Relaxed structures: I4/mmm TiAl3(101) on I4/mcm TiSb2(110)

6 cells of TiAl3(101) on 4 of TiSb2(110), with [10-1] along [1-10]; the film is strained by +1.1% and +0.9% in the plane and −0.4% along its normal. The learned potential PET-MAD placed the film on the substrate, for up to three pairs of terminations. DFT then relaxed up to 6 Å on each side of the interface, with the rest of the substrate held and the rest of the film rigid, and the same atoms of each slab alone.

The interface (72 Al, 48 Sb and 48 Ti atoms), relaxed in r2SCAN+rVV10:
168
Lattice="-8.0527 4.9327 0 -6.043 -9.8653 0 0 0 40.32" pbc="T T F"
Sb -6.771 -9.417 6.723
Sb -9.356 -7.833 6.725
Sb -9.286 -4.485 6.723
Sb -3.749 -4.485 6.723
Sb -11.871 -2.901 6.725
Sb -6.334 -2.901 6.725
Sb -6.265 0.448 6.723
Sb -8.85 2.032 6.725
Sb -12.074 -6.156 8.015
Sb -6.537 -6.156 8.015
Sb -9.052 -1.223 8.015
Sb -3.515 -1.223 8.015
Ti -5.29 -8.632 9.101
Ti -9.313 -6.167 9.101
Ti -7.805 -3.7 9.101
Ti -2.268 -3.699 9.101
Ti -11.828 -1.235 9.101
Ti -6.291 -1.235 9.101
Ti -4.784 1.233 9.101
Ti -8.807 3.698 9.101
Sb -10.571 -3.699 9.942
Sb -5.034 -3.699 9.942
Sb -7.549 1.234 9.942
Sb -2.012 1.234 9.942
Sb -5.322 -6.915 11.428
Sb -7.768 -5.417 11.428
Sb -7.838 -1.982 11.428
Sb -2.301 -1.982 11.428
Sb -10.284 -0.484 11.428
Sb -4.747 -0.484 11.428
Sb -4.816 2.95 11.428
Sb -7.263 4.449 11.428
Sb -10.572 -3.699 12.863
Sb -5.035 -3.699 12.863
Sb -7.55 1.233 12.863
Sb -2.013 1.233 12.863
Ti -5.288 -8.632 13.789
Ti -9.314 -6.166 13.789
Ti -3.777 -6.166 13.789
Ti -7.803 -3.7 13.789
Ti -2.266 -3.7 13.789
Ti -6.293 -1.233 13.789
Ti -0.755 -1.233 13.789
Ti -4.782 1.233 13.789
Sb -6.545 -6.166 14.727
Sb -9.059 -1.232 14.719
Sb -3.524 -1.227 14.749
Sb -6.043 3.7 14.754
Sb -9.28 -7.858 16.13
Sb -11.772 -2.955 16.118
Sb -6.232 -2.963 16.112
Sb -6.313 0.484 16.11
Sb -0.785 0.482 16.101
Sb -8.791 1.97 16.121
Sb -9.327 -4.471 16.157
Sb -3.779 -4.458 16.166
Sb -6.499 -6.153 17.708
Sb -12.024 -6.13 17.749
Sb -9.041 -1.256 17.689
Sb -3.54 -1.31 17.741
Ti -5.29 -8.613 18.399
Ti -6.31 -1.242 18.403
Ti -8.802 3.704 18.434
Ti -7.733 -3.684 18.45
Ti -11.795 -1.287 18.477
Ti -4.768 1.218 18.469
Ti -9.252 -6.158 18.568
Ti -10.267 1.196 18.561
Sb -7.457 1.211 19.292
Sb -1.947 1.165 19.269
Sb -10.389 -3.653 19.545
Sb -4.948 -3.827 19.603
Al -10.667 -0.579 20.839
Al -7.699 -4.846 20.865
Al -3.775 1.971 20.946
Al -12.71 -3.97 20.993
Al -5.541 -1.404 20.953
Al -8.804 2.685 20.983
Ti -8.316 -2.131 21.405
Ti -5.271 -6.175 21.5
Ti -10.315 -5.374 21.726
Ti -3.275 -2.916 21.697
Ti -1.169 0.331 21.691
Ti -6.238 1.149 21.692
Al -7.956 -6.83 22.54
Al -5.981 -3.538 22.531
Al -10.984 -2.669 22.533
Al -8.979 0.552 22.53
Al -3.881 -0.228 22.566
Al -6.929 3.82 22.58
Al -5.633 -8.189 23.415
Al -3.633 -4.98 23.386
Al -8.636 -4.1 23.379
Al -6.69 -0.889 23.383
Al -1.621 -1.673 23.461
Al -4.627 2.441 23.458
Al -6.283 -5.567 24.266
Al -11.312 -4.733 24.274
Al -4.296 -2.313 24.267
Al -9.314 -1.486 24.273
Al -2.243 0.998 24.287
Al -7.303 1.787 24.28
Ti -8.967 -6.185 25.131
Ti -4.956 0.365 25.132
Ti -9.989 1.179 25.137
Ti -7.962 4.497 25.137
Ti -6.966 -2.918 25.163
Ti -11.987 -2.079 25.16
Al -6.62 -7.629 26.017
Al -4.614 -4.353 26.012
Al -9.64 -3.526 26.014
Al -2.603 -1.066 26.021
Al -7.633 -0.252 26.014
Al -5.62 3.051 26.016
Al -7.292 -4.97 26.877
Al -12.326 -4.148 26.877
Al -5.278 -1.682 26.877
Al -10.311 -0.86 26.877
Al -3.264 1.607 26.877
Al -8.297 2.429 26.877
Al -4.948 -6.408 27.741
Al -9.981 -5.586 27.741
Al -2.934 -3.12 27.741
Al -7.967 -2.298 27.741
Al -0.919 0.169 27.741
Al -5.953 0.991 27.741
Ti -7.633 -7.022 28.614
Ti -5.619 -3.733 28.614
Ti -10.652 -2.911 28.614
Ti -3.604 -0.445 28.614
Ti -8.638 0.377 28.614
Ti -6.623 3.666 28.614
Al -5.295 -8.454 29.47
Al -3.281 -5.166 29.47
Al -8.314 -4.344 29.47
Al -1.267 -1.877 29.47
Al -6.3 -1.055 29.47
Al -4.286 2.233 29.47
Al -5.949 -5.793 30.327
Al -10.982 -4.971 30.327
Al -3.934 -2.504 30.327
Al -8.968 -1.682 30.327
Al -1.92 0.784 30.327
Al -6.953 1.606 30.327
Al -8.638 -6.405 31.155
Al -6.624 -3.117 31.155
Al -11.657 -2.295 31.155
Al -4.609 0.172 31.155
Al -9.643 0.994 31.155
Al -7.628 4.282 31.155
Ti -6.307 -7.834 32.093
Ti -4.292 -4.545 32.093
Ti -9.326 -3.723 32.093
Ti -2.278 -1.257 32.093
Ti -7.312 -0.435 32.093
Ti -5.297 2.854 32.093
Al -6.896 -5.208 32.918
Al -11.93 -4.386 32.918
Al -4.882 -1.92 32.918
Al -9.915 -1.098 32.918
Al -2.868 1.369 32.918
Al -7.901 2.191 32.918
Al -4.298 -6.799 33.653
Al -9.332 -5.977 33.653
Al -2.284 -3.51 33.653
Al -7.317 -2.688 33.653
Al -0.27 -0.222 33.653
Al -5.303 0.6 33.653

The strained slab of I4/mmm TiAl3(101) alone (72 Al and 24 Ti atoms), relaxed in r2SCAN+rVV10:
96
Lattice="-8.0527 4.9327 0 -6.043 -9.8653 0 0 0 25.92" pbc="T T F"
Al -7.654 -4.743 6.562
Al -12.687 -3.921 6.562
Al -5.639 -1.454 6.562
Al -10.673 -0.632 6.563
Al -3.625 1.835 6.562
Al -8.659 2.656 6.562
Ti -5.223 -6.232 7.304
Ti -10.256 -5.41 7.304
Ti -3.209 -2.944 7.304
Ti -8.241 -2.122 7.304
Ti -1.194 0.345 7.304
Ti -6.228 1.167 7.304
Al -7.915 -6.844 8.17
Al -5.901 -3.556 8.17
Al -10.934 -2.733 8.17
Al -3.886 -0.267 8.169
Al -8.92 0.555 8.169
Al -6.905 3.843 8.169
Al -5.599 -8.262 9.072
Al -3.585 -4.974 9.073
Al -8.619 -4.152 9.072
Al -1.571 -1.685 9.072
Al -6.604 -0.863 9.072
Al -4.59 2.425 9.072
Al -6.253 -5.601 9.928
Al -11.286 -4.779 9.928
Al -4.238 -2.312 9.928
Al -9.272 -1.49 9.928
Al -2.224 0.976 9.928
Al -7.257 1.798 9.928
Ti -8.937 -6.218 10.807
Ti -6.923 -2.929 10.807
Ti -11.956 -2.107 10.807
Ti -4.909 0.359 10.807
Ti -9.942 1.182 10.807
Ti -7.928 4.47 10.807
Al -6.592 -7.654 11.678
Al -4.578 -4.366 11.678
Al -9.611 -3.544 11.678
Al -2.563 -1.078 11.678
Al -7.597 -0.255 11.678
Al -5.583 3.033 11.678
Al -7.259 -4.984 12.539
Al -12.293 -4.162 12.539
Al -5.245 -1.695 12.539
Al -10.278 -0.873 12.539
Al -3.23 1.593 12.539
Al -8.264 2.415 12.539
Al -4.915 -6.422 13.403
Al -9.948 -5.6 13.403
Al -2.9 -3.134 13.403
Al -7.934 -2.311 13.403
Al -0.886 0.155 13.403
Al -5.92 0.977 13.403
Ti -7.599 -7.036 14.276
Ti -5.585 -3.747 14.276
Ti -10.619 -2.925 14.276
Ti -3.571 -0.459 14.276
Ti -8.604 0.363 14.276
Ti -6.59 3.652 14.276
Al -5.262 -8.468 15.132
Al -3.248 -5.18 15.132
Al -8.281 -4.358 15.132
Al -1.233 -1.891 15.132
Al -6.267 -1.069 15.132
Al -4.252 2.219 15.132
Al -5.915 -5.807 15.989
Al -10.949 -4.985 15.989
Al -3.901 -2.518 15.989
Al -8.934 -1.696 15.989
Al -1.887 0.77 15.989
Al -6.92 1.592 15.989
Al -8.605 -6.419 16.817
Al -6.59 -3.131 16.817
Al -11.624 -2.309 16.817
Al -4.576 0.158 16.817
Al -9.61 0.98 16.817
Al -7.595 4.268 16.817
Ti -6.273 -7.848 17.756
Ti -4.259 -4.559 17.756
Ti -9.293 -3.737 17.756
Ti -2.245 -1.271 17.756
Ti -7.278 -0.449 17.756
Ti -5.264 2.84 17.756
Al -6.863 -5.222 18.58
Al -11.896 -4.4 18.58
Al -4.849 -1.933 18.58
Al -9.882 -1.111 18.58
Al -2.834 1.355 18.58
Al -7.868 2.177 18.58
Al -4.265 -6.813 19.315
Al -9.299 -5.991 19.315
Al -2.251 -3.524 19.315
Al -7.284 -2.702 19.315
Al -0.236 -0.236 19.315
Al -5.27 0.586 19.315

The interface (72 Al, 48 Sb and 48 Ti atoms), relaxed in r2SCAN+rVV10:
168
Lattice="-8.0527 4.9327 0 -6.043 -9.8653 0 0 0 40.32" pbc="T T F"
Sb -6.771 -9.417 6.775
Sb -9.356 -7.833 6.777
Sb -9.286 -4.485 6.775
Sb -3.749 -4.485 6.775
Sb -11.871 -2.901 6.777
Sb -6.334 -2.901 6.777
Sb -6.265 0.448 6.775
Sb -8.85 2.032 6.777
Sb -12.074 -6.156 8.067
Sb -6.537 -6.156 8.067
Sb -9.052 -1.223 8.067
Sb -3.515 -1.223 8.067
Ti -5.29 -8.632 9.152
Ti -9.313 -6.167 9.153
Ti -7.805 -3.7 9.152
Ti -2.268 -3.699 9.152
Ti -11.828 -1.235 9.153
Ti -6.291 -1.235 9.153
Ti -4.784 1.233 9.152
Ti -8.807 3.698 9.153
Sb -10.571 -3.699 9.994
Sb -5.034 -3.699 9.994
Sb -7.549 1.234 9.994
Sb -2.012 1.234 9.994
Sb -5.322 -6.915 11.481
Sb -7.768 -5.417 11.481
Sb -7.838 -1.982 11.481
Sb -2.301 -1.982 11.481
Sb -10.284 -0.484 11.481
Sb -4.747 -0.484 11.481
Sb -4.816 2.95 11.481
Sb -7.263 4.449 11.481
Sb -10.572 -3.699 12.915
Sb -5.035 -3.699 12.915
Sb -7.55 1.233 12.915
Sb -2.013 1.233 12.915
Ti -5.288 -8.632 13.841
Ti -9.314 -6.166 13.841
Ti -3.777 -6.166 13.841
Ti -7.803 -3.7 13.841
Ti -2.266 -3.7 13.841
Ti -6.293 -1.233 13.841
Ti -0.755 -1.233 13.841
Ti -4.782 1.233 13.841
Sb -9.071 -1.246 14.746
Sb -3.517 -1.219 14.747
Sb -12.065 -6.16 14.822
Sb -6.543 -6.184 14.821
Sb -6.205 -2.923 16.12
Sb -8.774 1.92 16.12
Sb -6.843 -9.355 16.162
Sb -9.376 -4.452 16.163
Sb -3.815 -4.494 16.189
Sb -6.289 0.506 16.189
Sb -9.299 -7.851 16.253
Sb -11.832 -2.948 16.252
Sb -9.078 -1.208 17.7
Sb -3.554 -1.231 17.702
Sb -12.02 -6.183 17.808
Sb -6.503 -6.215 17.808
Ti -7.727 -3.605 18.302
Ti -8.857 3.589 18.298
Ti -2.263 -3.676 18.448
Ti -6.313 -1.248 18.445
Ti -9.2 -6.014 18.575
Ti -13.423 -3.871 18.57
Ti -3.794 -6.168 18.726
Ti -4.789 1.246 18.727
Sb -4.943 -3.561 19.566
Sb -10.339 -3.496 19.595
Sb -2.087 0.938 19.593
Sb -7.635 1.083 19.566
Al -5.11 -0.691 20.735
Al -10.271 -0.075 20.735
Al -7.428 -4.338 20.803
Al -8.088 3.642 20.808
Al -9.768 -7.079 20.911
Al -12.736 -2.893 20.911
Al -2.733 -2.209 21.373
Al -7.838 -1.509 21.367
Al -4.952 -5.436 21.666
Al -5.974 1.938 21.668
Al -6.834 -8.798 21.947
Al -9.877 -4.722 21.944
Ti -5.497 -2.837 22.392
Ti -10.55 -2.094 22.411
Ti -3.439 0.476 22.41
Ti -8.536 1.241 22.393
Ti -7.557 -6.221 22.588
Ti -12.5 -5.251 22.588
Al -3.167 -4.255 23.275
Al -8.141 -3.414 23.337
Al -1.171 -1.074 23.339
Al -6.214 -0.19 23.274
Al -5.159 -7.499 23.465
Al -10.272 -6.805 23.465
Al -5.882 -4.846 24.236
Al -3.845 -1.602 24.157
Al -8.884 -0.791 24.156
Al -6.921 2.498 24.236
Al -7.957 -8.177 24.312
Al -10.938 -4.006 24.311
Al -8.562 -5.481 25.089
Al -13.615 -4.691 25.089
Al -6.507 -2.211 25.076
Al -11.536 -1.354 25.088
Al -4.548 1.015 25.088
Al -9.552 1.857 25.076
Ti -4.172 -3.649 25.935
Ti -7.21 0.43 25.935
Ti -6.212 -6.926 25.96
Ti -11.26 -6.129 25.959
Ti -9.202 -2.814 25.953
Ti -2.187 -0.401 25.954
Al -8.891 -7.563 26.826
Al -6.877 -4.275 26.826
Al -11.91 -3.453 26.826
Al -4.862 -0.986 26.826
Al -9.896 -0.164 26.826
Al -7.882 3.124 26.826
Al -6.541 -9.002 27.689
Al -4.526 -5.714 27.689
Al -9.56 -4.892 27.689
Al -2.512 -2.426 27.689
Al -7.545 -1.603 27.689
Al -5.531 1.685 27.689
Al -7.215 -6.33 28.554
Al -12.249 -5.508 28.554
Al -5.201 -3.041 28.554
Al -10.235 -2.219 28.554
Al -3.187 0.247 28.554
Al -8.22 1.069 28.554
Ti -4.878 -7.759 29.412
Ti -9.912 -6.937 29.412
Ti -2.864 -4.471 29.412
Ti -7.898 -3.649 29.412
Ti -0.85 -1.183 29.412
Ti -5.883 -0.36 29.412
Al -7.57 -8.373 30.286
Al -5.556 -5.084 30.286
Al -10.589 -4.262 30.286
Al -3.541 -1.796 30.286
Al -8.575 -0.974 30.286
Al -6.56 2.315 30.286
Al -8.232 -5.704 31.109
Al -13.265 -4.882 31.109
Al -6.217 -2.416 31.109
Al -11.251 -1.594 31.109
Al -4.203 0.872 31.109
Al -9.237 1.695 31.109
Al -5.928 -7.114 32.052
Al -10.962 -6.292 32.052
Al -3.914 -3.825 32.052
Al -8.947 -3.003 32.052
Al -1.9 -0.537 32.052
Al -6.933 0.285 32.052
Ti -8.605 -7.736 32.856
Ti -6.591 -4.447 32.856
Ti -11.624 -3.625 32.856
Ti -4.576 -1.159 32.856
Ti -9.61 -0.337 32.856
Ti -7.595 2.952 32.856
Al -6.166 -9.228 33.63
Al -4.152 -5.94 33.63
Al -9.186 -5.118 33.63
Al -2.138 -2.651 33.63
Al -7.171 -1.829 33.63
Al -5.157 1.459 33.63

The strained slab of I4/mmm TiAl3(101) alone (72 Al and 24 Ti atoms), relaxed in r2SCAN+rVV10:
96
Lattice="-8.0527 4.9327 0 -6.043 -9.8653 0 0 0 25.92" pbc="T T F"
Al -9.591 -7.138 6.587
Al -7.577 -3.849 6.587
Al -12.61 -3.027 6.587
Al -5.563 -0.561 6.587
Al -10.596 0.261 6.587
Al -8.582 3.55 6.587
Al -6.979 -8.738 7.309
Al -4.964 -5.449 7.309
Al -9.998 -4.627 7.309
Al -2.95 -2.161 7.309
Al -7.983 -1.339 7.309
Al -5.969 1.95 7.309
Ti -7.574 -6.112 8.13
Ti -12.608 -5.29 8.13
Ti -5.56 -2.823 8.13
Ti -10.593 -2.001 8.13
Ti -3.546 0.465 8.13
Ti -8.579 1.287 8.13
Al -5.247 -7.537 9.081
Al -10.281 -6.715 9.081
Al -3.233 -4.249 9.081
Al -8.266 -3.427 9.081
Al -1.218 -0.961 9.081
Al -6.252 -0.138 9.081
Al -7.94 -8.149 9.902
Al -5.926 -4.86 9.902
Al -10.96 -4.038 9.902
Al -3.912 -1.572 9.902
Al -8.945 -0.75 9.902
Al -6.931 2.539 9.902
Al -8.583 -5.494 10.773
Al -13.617 -4.672 10.773
Al -6.569 -2.205 10.773
Al -11.602 -1.383 10.773
Al -4.555 1.083 10.773
Al -9.588 1.905 10.773
Ti -6.246 -6.925 11.638
Ti -11.28 -6.103 11.638
Ti -4.232 -3.637 11.638
Ti -9.265 -2.815 11.638
Ti -2.217 -0.348 11.638
Ti -7.251 0.474 11.638
Al -8.928 -7.544 12.511
Al -6.913 -4.255 12.511
Al -11.947 -3.433 12.511
Al -4.899 -0.967 12.511
Al -9.932 -0.145 12.511
Al -7.918 3.143 12.511
Al -6.577 -8.983 13.374
Al -4.563 -5.695 13.374
Al -9.596 -4.872 13.374
Al -2.548 -2.406 13.374
Al -7.582 -1.584 13.374
Al -5.568 1.704 13.374
Al -7.252 -6.311 14.239
Al -12.286 -5.489 14.239
Al -5.238 -3.022 14.239
Al -10.271 -2.2 14.239
Al -3.223 0.266 14.239
Al -8.257 1.088 14.239
Ti -4.915 -7.74 15.097
Ti -9.948 -6.918 15.097
Ti -2.901 -4.452 15.097
Ti -7.934 -3.629 15.097
Ti -0.886 -1.163 15.097
Ti -5.92 -0.341 15.097
Al -7.606 -8.353 15.971
Al -5.592 -5.065 15.971
Al -10.626 -4.243 15.971
Al -3.578 -1.777 15.971
Al -8.611 -0.955 15.971
Al -6.597 2.334 15.971
Al -8.268 -5.685 16.794
Al -13.302 -4.863 16.794
Al -6.254 -2.397 16.794
Al -11.287 -1.574 16.794
Al -4.24 0.892 16.794
Al -9.273 1.714 16.794
Al -5.965 -7.094 17.737
Al -10.998 -6.272 17.737
Al -3.95 -3.806 17.737
Al -8.984 -2.984 17.737
Al -1.936 -0.517 17.737
Al -6.969 0.305 17.737
Ti -8.642 -7.716 18.541
Ti -6.627 -4.428 18.541
Ti -11.661 -3.606 18.541
Ti -4.613 -1.139 18.541
Ti -9.646 -0.317 18.541
Ti -7.632 2.971 18.541
Al -6.203 -9.209 19.315
Al -4.189 -5.92 19.315
Al -9.222 -5.098 19.315
Al -2.174 -2.632 19.315
Al -7.208 -1.81 19.315
Al -5.193 1.478 19.315

The interface (72 Al, 48 Sb and 48 Ti atoms), relaxed in r2SCAN+rVV10:
168
Lattice="-8.0527 4.9327 0 -6.043 -9.8653 0 0 0 40.32" pbc="T T F"
Sb -10.578 -3.703 6.633
Sb -5.04 -3.703 6.633
Sb -7.556 1.229 6.633
Sb -2.019 1.229 6.633
Ti -5.291 -8.629 7.663
Ti -9.313 -6.165 7.661
Ti -3.776 -6.165 7.661
Ti -7.806 -3.697 7.663
Ti -2.269 -3.697 7.663
Ti -6.292 -1.232 7.661
Ti -0.755 -1.232 7.661
Ti -4.785 1.236 7.663
Sb -12.081 -6.16 8.163
Sb -6.544 -6.16 8.163
Sb -9.06 -1.227 8.163
Sb -3.523 -1.227 8.163
Sb -6.842 -9.37 9.932
Sb -9.268 -7.883 9.931
Sb -9.358 -4.437 9.932
Sb -3.821 -4.437 9.932
Sb -11.784 -2.951 9.931
Sb -6.247 -2.95 9.931
Sb -6.336 0.496 9.932
Sb -8.762 1.982 9.931
Sb -12.082 -6.163 11.311
Sb -6.544 -6.163 11.311
Sb -9.06 -1.231 11.311
Sb -3.523 -1.231 11.311
Ti -5.288 -8.632 12.254
Ti -9.314 -6.166 12.254
Ti -3.777 -6.166 12.254
Ti -7.803 -3.7 12.254
Ti -2.266 -3.7 12.254
Ti -6.293 -1.233 12.254
Ti -0.755 -1.233 12.254
Ti -4.782 1.233 12.254
Sb -10.572 -3.699 13.18
Sb -5.035 -3.699 13.18
Sb -7.55 1.233 13.18
Sb -2.013 1.233 13.18
Sb -10.852 -6.913 14.622
Sb -5.327 -6.925 14.618
Sb -13.293 -5.416 14.62
Sb -7.772 -5.411 14.61
Sb -7.831 -1.974 14.618
Sb -2.299 -1.99 14.622
Sb -10.29 -0.483 14.61
Sb -4.742 -0.495 14.62
Sb -10.566 -3.685 16.084
Sb -5.044 -3.711 16.084
Sb -7.527 1.243 16.084
Sb -2.011 1.209 16.084
Ti -3.783 -6.176 16.935
Ti -13.334 -3.721 16.94
Ti -7.796 -3.688 16.935
Ti -6.268 -1.228 16.94
Ti -4.778 1.205 16.929
Ti -8.78 3.71 16.929
Ti -9.332 -6.163 16.954
Ti -2.275 -3.682 16.954
Sb -6.581 -6.226 17.946
Sb -9.022 -1.174 17.943
Sb -12.055 -6.093 18.016
Sb -3.574 -1.289 18.017
Sb -3.298 1.897 19.249
Sb -9.146 -4.605 19.305
Sb -3.577 -4.554 19.304
Sb -8.724 2.081 19.252
Sb -6.613 -2.789 19.38
Sb -12.099 -2.703 19.38
Sb -0.74 0.247 19.587
Sb -6.089 0.553 19.588
Al -7.17 -6.845 20.679
Al -8.735 -0.371 20.671
Al -3.466 -0.766 20.825
Al -6.424 3.446 20.825
Al -5.401 -4.071 21.287
Al -10.4 -3.191 21.286
Ti -8.084 -4.474 21.823
Ti -13.214 -3.768 21.751
Ti -6.167 -1.305 21.751
Ti -11.259 -0.619 21.824
Ti -4.304 1.853 21.751
Ti -9.136 3.007 21.751
Al -1.866 0.653 22.597
Al -6.959 1.377 22.597
Al -10.907 -5.291 22.67
Al -3.76 -2.666 22.671
Al -5.856 -6.097 22.768
Al -8.802 -1.866 22.77
Al -8.571 -6.644 23.422
Al -9.546 0.801 23.421
Al -4.544 -0.071 23.534
Al -7.531 4.093 23.535
Al -6.536 -3.269 23.616
Al -11.631 -2.546 23.615
Al -6.232 -8.108 24.419
Al -4.183 -4.752 24.388
Al -9.239 -3.968 24.388
Al -2.143 -1.435 24.383
Al -7.181 -0.618 24.419
Al -5.224 2.573 24.382
Ti -6.901 -5.396 25.238
Ti -9.901 -1.253 25.237
Ti -2.856 1.195 25.248
Ti -7.891 2.013 25.248
Ti -11.91 -4.59 25.277
Ti -4.842 -2.09 25.277
Al -4.543 -6.823 26.133
Al -9.567 -6.021 26.105
Al -2.503 -3.528 26.104
Al -7.559 -2.707 26.133
Al -0.496 -0.257 26.143
Al -5.526 0.571 26.143
Al -7.213 -7.444 26.987
Al -5.199 -4.155 26.987
Al -10.232 -3.333 26.987
Al -3.185 -0.867 26.987
Al -8.218 -0.045 26.987
Al -6.204 3.244 26.987
Al -7.888 -4.771 27.851
Al -12.922 -3.949 27.851
Al -5.874 -1.483 27.851
Al -10.907 -0.66 27.851
Al -3.86 1.806 27.851
Al -8.893 2.628 27.851
Ti -5.539 -6.207 28.724
Ti -10.573 -5.385 28.724
Ti -3.525 -2.918 28.724
Ti -8.559 -2.096 28.724
Ti -1.511 0.37 28.724
Ti -6.544 1.192 28.724
Al -8.235 -6.817 29.58
Al -6.221 -3.529 29.58
Al -11.255 -2.707 29.58
Al -4.207 -0.24 29.58
Al -9.24 0.582 29.58
Al -7.226 3.87 29.58
Al -5.87 -8.267 30.437
Al -3.855 -4.978 30.437
Al -8.889 -4.156 30.437
Al -1.841 -1.69 30.437
Al -6.874 -0.868 30.437
Al -4.86 2.421 30.437
Al -6.545 -5.59 31.265
Al -11.578 -4.768 31.265
Al -4.53 -2.302 31.265
Al -9.564 -1.48 31.265
Al -2.516 0.986 31.265
Al -7.549 1.809 31.265
Ti -9.247 -6.197 32.203
Ti -7.232 -2.908 32.203
Ti -12.266 -2.086 32.203
Ti -5.218 0.38 32.203
Ti -10.252 1.202 32.203
Ti -8.237 4.491 32.203
Al -6.817 -7.681 33.028
Al -4.803 -4.393 33.028
Al -9.836 -3.571 33.028
Al -2.789 -1.105 33.028
Al -7.822 -0.283 33.028
Al -5.808 3.006 33.028
Al -7.238 -5.162 33.763
Al -12.272 -4.34 33.763
Al -5.224 -1.873 33.763
Al -10.258 -1.051 33.763
Al -3.21 1.415 33.763
Al -8.243 2.237 33.763
